Relaxed structures: Im-3m Ta(110) on P-6m2 MoP(10-10)

4 cells of Ta(110) on 3 of MoP(10-10), with [001] along [1-210]; the film is strained by +2.4% and −2.0% in the plane and +0.2% along its normal. The learned potential PET-MAD placed the film on the substrate, for up to three pairs of terminations. DFT then relaxed up to 6 Å on each side of the interface, with the rest of the substrate held and the rest of the film rigid, and the same atoms of each slab alone.

The interface (Mo15P15Ta20), relaxed in r2SCAN+rVV10:
50
Lattice="0 3.2292 0 -9.5399 0 0 0 0 38.4" pbc="T T F"
Mo -6.361 3.227 7.637
Mo -3.181 3.227 7.637
Mo -0.001 3.227 7.637
P -7.951 1.611 8.34
P -4.771 1.611 8.34
P -1.591 1.611 8.34
Mo -6.361 1.614 10.244
Mo -3.181 1.614 10.244
Mo -0.001 1.614 10.244
P -7.953 0.001 11.17
P -4.773 0.001 11.17
P -1.593 0.001 11.17
Mo -6.36 0 13.036
Mo -3.18 0 13.036
Mo 0 0 13.036
P -7.95 1.615 13.968
P -4.77 1.615 13.968
P -1.59 1.615 13.968
Mo -6.33 1.614 15.847
Mo -3.21 1.614 15.847
Mo 0 1.614 15.786
P -7.881 0 16.705
P -1.659 0 16.705
P -4.77 3.229 16.905
Mo 0 3.229 18.398
Mo -6.394 3.229 18.752
Mo -3.146 3.229 18.752
P -8.174 1.614 19.539
P -1.366 1.614 19.539
P -4.77 1.614 19.729
Ta -0.001 3.228 21.378
Ta -7.022 1.614 21.624
Ta -2.519 1.614 21.624
Ta -4.771 3.228 21.657
Ta 0 1.614 23.85
Ta -7.174 3.228 23.939
Ta -2.366 3.228 23.939
Ta -4.77 1.614 23.983
Ta -7.154 1.613 26.207
Ta -2.384 1.613 26.207
Ta -9.539 3.228 26.207
Ta -4.769 3.228 26.207
Ta -9.537 1.612 28.57
Ta -4.767 1.612 28.57
Ta -7.152 3.227 28.57
Ta -2.382 3.227 28.57
Ta -7.147 1.61 30.783
Ta -2.377 1.61 30.783
Ta -9.532 3.225 30.783
Ta -4.762 3.225 30.783

The strained slab of Im-3m Ta(110) alone (Ta20), relaxed in r2SCAN+rVV10:
20
Lattice="0 3.2292 0 -9.5399 0 0 0 0 22.4" pbc="T T F"
Ta -7.154 1.609 6.673
Ta -2.385 1.609 6.672
Ta -9.537 3.224 6.672
Ta -4.767 3.224 6.672
Ta -9.538 1.609 8.903
Ta -4.768 1.609 8.903
Ta -7.153 3.224 8.904
Ta -2.384 3.224 8.904
Ta -7.152 1.609 11.202
Ta -2.382 1.609 11.202
Ta -9.537 3.224 11.202
Ta -4.767 3.224 11.202
Ta -9.536 1.608 13.565
Ta -4.766 1.608 13.565
Ta -7.151 3.223 13.565
Ta -2.381 3.223 13.565
Ta -7.146 1.606 15.778
Ta -2.376 1.606 15.778
Ta -9.531 3.22 15.778
Ta -4.761 3.22 15.778
